Relaxed structures from a DFT study of Sb on Ge's site at the Lomer edge dislocation in Ge (Fd-3m)

They can include metastable forms and reference structures, such as a clean host or a free molecule. Learned potentials proposed many of the starting structures, and made any amorphous part.

The defect in the dipole's cell (Ge559Sb, charge -1), relaxed in r2SCAN:
560
Lattice="19.962 -20.1924 -2.0262 19.9653 20.1924 1.9898 0 0 16.0607" pbc="T T T"
Ge 20.058 -18.032 -0.016
Ge 22.161 -16.588 -0.02
Ge 18.188 -16.535 -0.011
Ge 20.496 -12.269 -0.016
Ge 24.506 -12.275 -0.022
Ge 16.588 -12.213 -0.013
Ge 12.658 -12.089 -0.011
Ge 26.575 -10.854 -0.023
Ge 10.644 -10.765 -0.01
Ge 14.663 -10.766 -0.013
Ge 18.562 -10.794 -0.015
Ge 22.506 -10.823 -0.019
Ge 8.649 -6.774 -0.008
Ge 12.646 -6.771 -0.011
Ge 16.523 -6.608 -0.013
Ge 20.398 -6.497 -0.017
Ge 24.425 -6.465 -0.019
Ge 28.531 -6.339 -0.019
Ge 32.686 -6.336 -0.024
Ge 10.646 -5.475 -0.01
Ge 6.785 -5.265 -0.007
Ge 14.51 -5.264 -0.012
Ge 18.361 -5.058 -0.015
Ge 22.339 -5.039 -0.019
Ge 26.384 -4.959 -0.016
Ge 34.834 -4.958 -0.026
Ge 9.403 -1.311 -0.009
Ge 11.896 -1.31 -0.01
Ge 5.642 -0.821 -0.004
Ge 15.657 -0.821 -0.014
Ge 1.617 -0.746 0.001
Ge 19.678 -0.748 -0.017
Ge 23.701 -0.692 -0.014
Ge 37.514 -0.688 -0.032
Ge 27.766 -0.52 0.004
Ge 33.444 -0.516 0.003
Ge 30.609 -4.861 0.07
Ge 19.69 -19.441 1.99
Ge 22.341 -15.155 1.988
Ge 18.367 -15.124 1.997
Ge 20.403 -13.692 1.993
Ge 24.432 -13.74 1.985
Ge 16.519 -13.584 1.994
Ge 10.646 -9.428 1.998
Ge 14.664 -9.425 1.995
Ge 18.562 -9.4 1.993
Ge 22.504 -9.372 1.99
Ge 26.57 -9.356 1.986
Ge 30.609 -9.339 1.98
Ge 8.632 -8.105 2
Ge 12.659 -8.103 1.996
Ge 16.589 -7.979 1.994
Ge 20.493 -7.924 1.991
Ge 24.506 -7.926 1.989
Ge 28.579 -7.838 1.992
Ge 10.649 -4.173 1.998
Ge 6.873 -3.903 2
Ge 14.427 -3.901 1.996
Ge 18.179 -3.642 1.992
Ge 22.154 -3.607 1.988
Ge 26.25 -3.499 1.989
Ge 34.967 -3.495 1.98
Ge 30.606 -3.232 2
Ge 8.876 -2.598 1.999
Ge 12.422 -2.6 1.997
Ge 5.194 -2.219 2.002
Ge 16.107 -2.218 1.994
Ge 20.055 -2.153 1.99
Ge 24.06 -2.107 1.991
Ge 37.16 -2.107 1.972
Ge 28.214 -1.969 1.984
Ge 32.998 -1.97 1.979
Ge 8.28 1.971 2.002
Ge 13.019 1.97 1.996
Ge 4.114 2.114 2.008
Ge 17.179 2.114 1.99
Ge 21.189 2.16 1.99
Ge 25.122 2.237 1.996
Ge 36.087 2.237 1.987
Ge 28.832 2.598 1.979
Ge 32.379 2.597 1.978
Ge 10.649 3.239 1.999
Ge 6.309 3.496 2.003
Ge 14.987 3.5 1.994
Ge 19.089 3.608 1.991
Ge 23.057 3.659 1.991
Ge 26.824 3.899 1.982
Ge 34.385 3.901 1.978
Ge 30.605 4.172 1.979
Ge 8.625 7.821 2.001
Ge 12.67 7.823 1.997
Ge 16.749 7.92 1.993
Ge 20.758 7.926 1.988
Ge 24.664 7.979 1.984
Ge 28.596 8.102 1.982
Ge 10.648 9.33 2.002
Ge 14.682 9.341 1.997
Ge 18.749 9.373 1.991
Ge 22.692 9.399 1.986
Ge 26.59 9.424 1.984
Ge 24.739 13.583 1.984
Ge 16.835 13.732 1.996
Ge 20.863 13.698 1.989
Ge 22.901 15.134 1.986
Ge 18.924 15.158 1.991
Ge 20.056 -18.034 3.997
Ge 22.159 -16.589 3.994
Ge 18.178 -16.547 3.999
Ge 20.498 -12.266 3.999
Ge 24.506 -12.276 3.994
Ge 16.587 -12.212 4.001
Ge 12.658 -12.088 4.004
Ge 26.574 -10.855 3.993
Ge 10.644 -10.765 4.005
Ge 14.662 -10.766 4.002
Ge 18.562 -10.795 4
Ge 22.507 -10.821 3.997
Ge 8.649 -6.773 4.008
Ge 12.646 -6.771 4.003
Ge 16.524 -6.607 4.002
Ge 20.401 -6.496 3.998
Ge 24.431 -6.46 3.994
Ge 28.557 -6.31 3.991
Ge 32.66 -6.309 3.986
Ge 10.646 -5.475 4.006
Ge 6.784 -5.265 4.008
Ge 14.511 -5.264 4.003
Ge 18.363 -5.059 4
Ge 22.343 -5.038 3.996
Ge 26.399 -4.96 3.995
Ge 34.819 -4.958 3.985
Ge 30.608 -4.777 3.997
Ge 9.403 -1.31 4.006
Ge 11.896 -1.309 4.005
Ge 5.639 -0.823 4.011
Ge 15.66 -0.822 4.001
Ge 1.61 -0.746 4.014
Ge 19.686 -0.75 3.997
Ge 23.712 -0.695 3.998
Ge 37.502 -0.691 3.981
Ge 27.815 -0.554 3.992
Ge 33.396 -0.55 3.987
Ge 7.868 0.555 4.009
Ge 13.432 0.556 4.003
Ge 3.764 0.695 4.014
Ge 17.534 0.7 3.997
Ge 21.562 0.754 3.996
Ge 25.584 0.828 3.992
Ge 35.628 0.829 3.983
Ge 29.357 1.307 3.988
Ge 31.852 1.308 3.986
Ge 10.649 4.774 4.007
Ge 6.442 4.957 4.011
Ge 14.852 4.958 4.002
Ge 18.909 5.04 3.998
Ge 22.881 5.069 3.998
Ge 26.743 5.264 3.989
Ge 34.471 5.264 3.985
Ge 30.609 5.474 3.988
Ge 8.599 6.307 4.01
Ge 12.697 6.308 4.005
Ge 16.82 6.457 4.001
Ge 20.847 6.503 3.998
Ge 24.729 6.608 3.992
Ge 28.608 6.77 3.99
Ge 32.606 6.772 3.986
Ge 14.688 10.839 4.007
Ge 18.753 10.825 3.998
Ge 22.696 10.794 3.994
Ge 26.593 10.765 3.991
Ge 24.669 12.212 3.992
Ge 16.751 12.271 4.003
Ge 20.765 12.271 3.996
Ge 12.678 12.355 4.014
Ge 19.108 16.591 3.999
Ge 23.087 16.55 3.994
Ge 21.211 18.038 3.996
Ge 19.69 -19.441 6.004
Ge 22.34 -15.157 6.002
Ge 18.366 -15.125 6.002
Ge 20.402 -13.694 6.002
Ge 24.43 -13.742 6
Ge 16.519 -13.585 6.009
Ge 10.646 -9.428 6.013
Ge 14.664 -9.425 6.01
Ge 18.563 -9.399 6.007
Ge 22.507 -9.37 6.004
Ge 26.574 -9.351 5.998
Ge 30.609 -9.336 5.995
Ge 8.632 -8.105 6.015
Ge 12.659 -8.103 6.011
Ge 16.59 -7.979 6.009
Ge 20.495 -7.923 6.006
Ge 24.509 -7.923 6.002
Ge 28.584 -7.829 5.997
Ge 10.649 -4.173 6.013
Ge 6.873 -3.903 6.015
Ge 14.427 -3.901 6.011
Ge 18.182 -3.641 6.007
Ge 22.158 -3.606 6.003
Ge 26.259 -3.498 6
Ge 34.957 -3.493 5.99
Ge 30.607 -3.234 5.994
Ge 8.876 -2.598 6.013
Ge 12.422 -2.6 6.012
Ge 5.193 -2.219 6.018
Ge 16.108 -2.218 6.009
Ge 20.058 -2.153 6.005
Ge 24.067 -2.11 6.004
Ge 37.152 -2.11 5.986
Ge 28.228 -1.969 5.998
Ge 32.984 -1.968 5.991
Ge 8.28 1.97 6.016
Ge 13.019 1.97 6.01
Ge 4.111 2.112 6.022
Ge 17.183 2.112 6.005
Ge 21.192 2.157 6.002
Ge 25.141 2.222 5.999
Ge 36.069 2.224 5.99
Ge 28.831 2.599 5.995
Ge 32.38 2.597 5.994
Ge 10.649 3.238 6.014
Ge 6.307 3.495 6.018
Ge 14.988 3.498 6.01
Ge 19.093 3.608 6.005
Ge 23.067 3.647 6.001
Ge 26.826 3.901 5.997
Ge 34.384 3.902 5.993
Ge 30.606 4.171 5.995
Ge 8.626 7.823 6.016
Ge 12.669 7.824 6.012
Ge 16.749 7.92 6.009
Ge 20.755 7.93 6.003
Ge 24.665 7.979 6
Ge 28.596 8.102 5.997
Ge 10.648 9.334 6.015
Ge 14.682 9.341 6.013
Ge 18.747 9.375 6.005
Ge 22.692 9.399 6.001
Ge 26.591 9.424 5.999
Ge 24.738 13.584 5.999
Ge 16.828 13.738 6.009
Ge 20.861 13.699 6.004
Ge 22.899 15.134 6.002
Ge 18.919 15.157 6.006
Ge 20.057 -18.032 8.01
Ge 22.16 -16.59 8.009
Ge 18.187 -16.536 8.009
Ge 20.495 -12.27 8.012
Ge 24.506 -12.276 8.006
Ge 16.588 -12.213 8.016
Ge 12.658 -12.089 8.018
Ge 26.574 -10.855 8.003
Ge 10.644 -10.766 8.02
Ge 14.662 -10.766 8.017
Ge 18.562 -10.795 8.014
Ge 22.505 -10.824 8.01
Ge 8.649 -6.773 8.023
Ge 12.646 -6.771 8.019
Ge 16.524 -6.607 8.016
Ge 20.401 -6.496 8.013
Ge 24.432 -6.46 8.007
Ge 28.556 -6.311 8.003
Ge 32.66 -6.308 7.999
Ge 10.647 -5.475 8.021
Ge 6.785 -5.265 8.023
Ge 14.511 -5.264 8.018
Ge 18.364 -5.059 8.015
Ge 22.343 -5.038 8.01
Ge 26.399 -4.96 8.005
Ge 34.819 -4.958 7.994
Ge 30.608 -4.777 7.992
Ge 9.403 -1.311 8.021
Ge 11.896 -1.31 8.02
Ge 5.639 -0.822 8.026
Ge 15.66 -0.822 8.016
Ge 19.685 -0.75 8.012
Ge 1.609 -0.747 8.029
Ge 23.712 -0.694 8.009
Ge 37.502 -0.691 7.992
Ge 27.815 -0.553 8.002
Ge 33.396 -0.55 7.996
Ge 7.869 0.555 8.024
Ge 13.43 0.556 8.018
Ge 3.764 0.696 8.029
Ge 17.534 0.699 8.012
Ge 21.56 0.755 8.01
Ge 25.584 0.828 8.007
Ge 35.628 0.829 7.997
Ge 29.357 1.308 8.004
Ge 31.852 1.308 8.002
Ge 10.649 4.773 8.021
Ge 6.442 4.957 8.025
Ge 14.851 4.96 8.015
Ge 18.91 5.037 8.012
Ge 22.881 5.069 8.004
Ge 26.743 5.263 8.006
Ge 34.471 5.264 8.001
Ge 30.608 5.474 8.002
Ge 8.6 6.306 8.023
Ge 12.695 6.31 8.019
Ge 16.822 6.455 8.015
Ge 20.847 6.502 8.007
Ge 24.729 6.607 8.006
Ge 28.608 6.77 8.004
Ge 32.606 6.772 8
Ge 14.683 10.846 8.018
Ge 18.751 10.825 8.013
Ge 22.694 10.794 8.008
Ge 26.593 10.765 8.006
Ge 24.668 12.212 8.007
Ge 16.749 12.273 8.015
Ge 20.763 12.272 8.01
Ge 12.671 12.365 8.019
Ge 19.104 16.592 8.013
Ge 23.085 16.552 8.01
Ge 21.207 18.039 8.011
Ge 19.699 -19.44 10.018
Ge 22.341 -15.156 10.017
Ge 18.366 -15.125 10.021
Ge 20.402 -13.694 10.02
Ge 24.432 -13.74 10.014
Ge 16.52 -13.584 10.024
Ge 10.646 -9.429 10.028
Ge 14.664 -9.425 10.024
Ge 18.562 -9.4 10.022
Ge 22.503 -9.373 10.017
Ge 26.57 -9.356 10.009
Ge 30.608 -9.339 10.009
Ge 8.632 -8.105 10.03
Ge 12.659 -8.104 10.026
Ge 16.589 -7.98 10.024
Ge 20.493 -7.924 10.02
Ge 24.506 -7.927 10.013
Ge 28.578 -7.837 10.002
Ge 10.649 -4.173 10.029
Ge 6.873 -3.903 10.03
Ge 14.427 -3.902 10.026
Ge 18.179 -3.642 10.022
Ge 22.154 -3.607 10.017
Ge 26.25 -3.498 10.01
Ge 34.966 -3.495 10
Ge 30.606 -3.231 9.988
Ge 8.876 -2.598 10.029
Ge 12.422 -2.6 10.028
Ge 5.194 -2.219 10.033
Ge 16.106 -2.217 10.024
Ge 20.055 -2.154 10.02
Ge 24.059 -2.106 10.017
Ge 37.159 -2.107 9.999
Ge 28.214 -1.969 10.011
Ge 32.997 -1.969 10.004
Ge 8.28 1.971 10.031
Ge 13.019 1.97 10.025
Ge 4.114 2.113 10.036
Ge 17.179 2.114 10.018
Ge 21.189 2.159 10.017
Ge 25.122 2.236 10.002
Ge 36.086 2.237 9.993
Ge 28.832 2.597 10.012
Ge 32.379 2.597 10.01
Ge 10.649 3.238 10.028
Ge 6.309 3.496 10.032
Ge 14.987 3.499 10.023
Ge 19.09 3.608 10.02
Ge 23.057 3.658 10.011
Ge 26.824 3.899 10.012
Ge 34.385 3.901 10.008
Ge 30.605 4.172 10.01
Ge 8.626 7.822 10.029
Ge 12.669 7.824 10.026
Ge 16.749 7.919 10.021
Ge 20.758 7.925 10.016
Ge 24.665 7.979 10.014
Ge 28.596 8.102 10.012
Ge 10.648 9.334 10.027
Ge 14.682 9.34 10.023
Ge 18.749 9.372 10.019
Ge 22.692 9.399 10.015
Ge 26.59 9.424 10.013
Ge 24.738 13.584 10.014
Ge 16.828 13.739 10.022
Ge 20.861 13.699 10.018
Ge 22.899 15.133 10.016
Ge 18.919 15.158 10.02
Ge 30.609 -4.86 11.919
Ge 20.058 -18.033 12.027
Ge 22.161 -16.589 12.025
Ge 18.185 -16.54 12.029
Ge 20.496 -12.268 12.028
Ge 24.506 -12.276 12.023
Ge 16.588 -12.212 12.032
Ge 12.659 -12.089 12.034
Ge 26.574 -10.855 12.019
Ge 10.644 -10.766 12.036
Ge 14.663 -10.766 12.032
Ge 18.562 -10.794 12.03
Ge 22.506 -10.822 12.025
Ge 8.649 -6.774 12.037
Ge 12.646 -6.772 12.034
Ge 16.523 -6.608 12.032
Ge 20.398 -6.497 12.027
Ge 24.424 -6.466 12.02
Ge 28.531 -6.337 12.013
Ge 32.686 -6.337 12.008
Ge 10.646 -5.476 12.036
Ge 6.785 -5.265 12.038
Ge 14.51 -5.264 12.033
Ge 18.361 -5.059 12.031
Ge 22.339 -5.038 12.025
Ge 26.383 -4.959 12.016
Ge 34.834 -4.959 12.004
Ge 9.403 -1.31 12.036
Ge 11.896 -1.309 12.035
Ge 5.642 -0.822 12.04
Ge 15.657 -0.822 12.031
Ge 1.617 -0.746 12.043
Ge 19.679 -0.748 12.026
Ge 23.701 -0.693 12.023
Ge 37.514 -0.688 12.004
Ge 27.765 -0.52 11.99
Ge 33.444 -0.515 11.981
Ge 7.869 0.556 12.039
Ge 13.43 0.557 12.033
Ge 3.768 0.697 12.044
Ge 17.53 0.701 12.026
Ge 21.554 0.755 12.024
Ge 25.555 0.852 12.009
Ge 35.658 0.852 12
Ge 29.353 1.304 12.022
Ge 31.855 1.305 12.02
Ge 10.648 4.773 12.036
Ge 6.442 4.957 12.041
Ge 14.852 4.957 12.03
Ge 18.909 5.039 12.027
Ge 22.882 5.067 12.022
Ge 26.742 5.264 12.019
Ge 34.472 5.265 12.014
Ge 30.608 5.475 12.017
Ge 8.599 6.306 12.037
Ge 12.696 6.308 12.033
Ge 16.82 6.457 12.03
Ge 20.847 6.501 12.025
Ge 24.728 6.608 12.022
Ge 28.608 6.77 12.019
Ge 32.607 6.772 12.016
Ge 14.688 10.839 12.029
Ge 18.753 10.824 12.026
Ge 22.695 10.794 12.023
Ge 26.593 10.765 12.021
Ge 24.668 12.212 12.022
Ge 16.752 12.27 12.027
Ge 20.765 12.271 12.024
Ge 12.677 12.355 12.023
Ge 19.108 16.59 12.028
Ge 23.087 16.551 12.024
Ge 21.21 18.039 12.026
Ge 19.698 -19.439 14.036
Ge 22.341 -15.156 14.033
Ge 18.366 -15.126 14.038
Ge 20.403 -13.694 14.035
Ge 24.432 -13.74 14.03
Ge 16.52 -13.584 14.039
Ge 10.646 -9.428 14.043
Ge 14.664 -9.425 14.04
Ge 18.563 -9.399 14.038
Ge 22.504 -9.372 14.034
Ge 26.569 -9.356 14.028
Ge 30.609 -9.348 14.025
Ge 8.632 -8.105 14.045
Ge 12.659 -8.103 14.042
Ge 16.59 -7.979 14.039
Ge 20.494 -7.923 14.036
Ge 24.506 -7.925 14.032
Ge 28.584 -7.843 14.027
Ge 10.649 -4.173 14.043
Ge 6.876 -3.904 14.046
Ge 14.424 -3.902 14.041
Ge 18.17 -3.642 14.038
Ge 22.131 -3.608 14.033
Ge 26.168 -3.52 14.031
Ge 35.044 -3.515 14.02
Sb 30.611 -3.161 14.025
Ge 8.877 -2.598 14.044
Ge 12.421 -2.599 14.043
Ge 5.2 -2.218 14.048
Ge 16.101 -2.218 14.04
Ge 20.041 -2.149 14.035
Ge 24.023 -2.106 14.035
Ge 37.197 -2.104 14.015
Ge 28.019 -1.889 14.028
Ge 33.199 -1.882 14.021
Ge 8.28 1.971 14.047
Ge 13.019 1.97 14.041
Ge 17.18 2.113 14.034
Ge 21.19 2.158 14.033
Ge 25.131 2.233 14.029
Ge 36.08 2.234 14.021
Ge 28.831 2.6 14.026
Ge 32.38 2.599 14.025
Ge 10.649 3.239 14.044
Ge 6.308 3.496 14.048
Ge 14.987 3.499 14.039
Ge 19.09 3.608 14.036
Ge 23.061 3.654 14.032
Ge 26.825 3.902 14.028
Ge 34.385 3.903 14.023
Ge 30.606 4.173 14.025
Ge 8.625 7.821 14.045
Ge 12.67 7.822 14.041
Ge 16.748 7.921 14.037
Ge 20.757 7.926 14.032
Ge 24.664 7.979 14.03
Ge 28.596 8.102 14.027
Ge 10.648 9.33 14.041
Ge 14.681 9.342 14.039
Ge 18.748 9.374 14.034
Ge 22.691 9.399 14.031
Ge 26.59 9.424 14.029
Ge 24.739 13.583 14.029
Ge 16.835 13.732 14.035
Ge 20.863 13.698 14.033
Ge 22.901 15.134 14.031
Ge 18.924 15.157 14.035
Ge 4.114 2.113 14.053
Ge 13.43 0.557 16.049
Ge 17.529 0.702 16.043
Ge 21.553 0.756 16.043
Ge 35.658 0.852 16.04
Ge 29.353 1.304 16.031
Ge 31.855 1.305 16.029
Ge 14.851 4.959 16.046
Ge 18.909 5.038 16.043
Ge 22.882 5.068 16.04
Ge 26.742 5.264 16.037
Ge 34.473 5.265 16.032
Ge 30.608 5.475 16.033
Ge 12.696 6.31 16.05
Ge 16.821 6.457 16.046
Ge 20.847 6.502 16.041
Ge 24.729 6.608 16.037
Ge 28.608 6.77 16.035
Ge 32.607 6.772 16.031
Ge 14.688 10.84 16.048
Ge 18.753 10.823 16.043
Ge 22.695 10.794 16.039
Ge 26.593 10.765 16.037
Ge 24.668 12.212 16.037
Ge 16.752 12.271 16.045
Ge 20.764 12.272 16.041
Ge 12.672 12.351 16.049
Ge 19.133 16.589 16.044
Ge 23.096 16.551 16.04
Ge 21.225 18.042 16.042
Ge 7.87 0.556 16.055
Ge 3.768 0.697 16.061
Ge 25.555 0.853 16.051
Ge 10.649 4.774 16.052
Ge 6.442 4.957 16.057
Ge 8.6 6.307 16.054
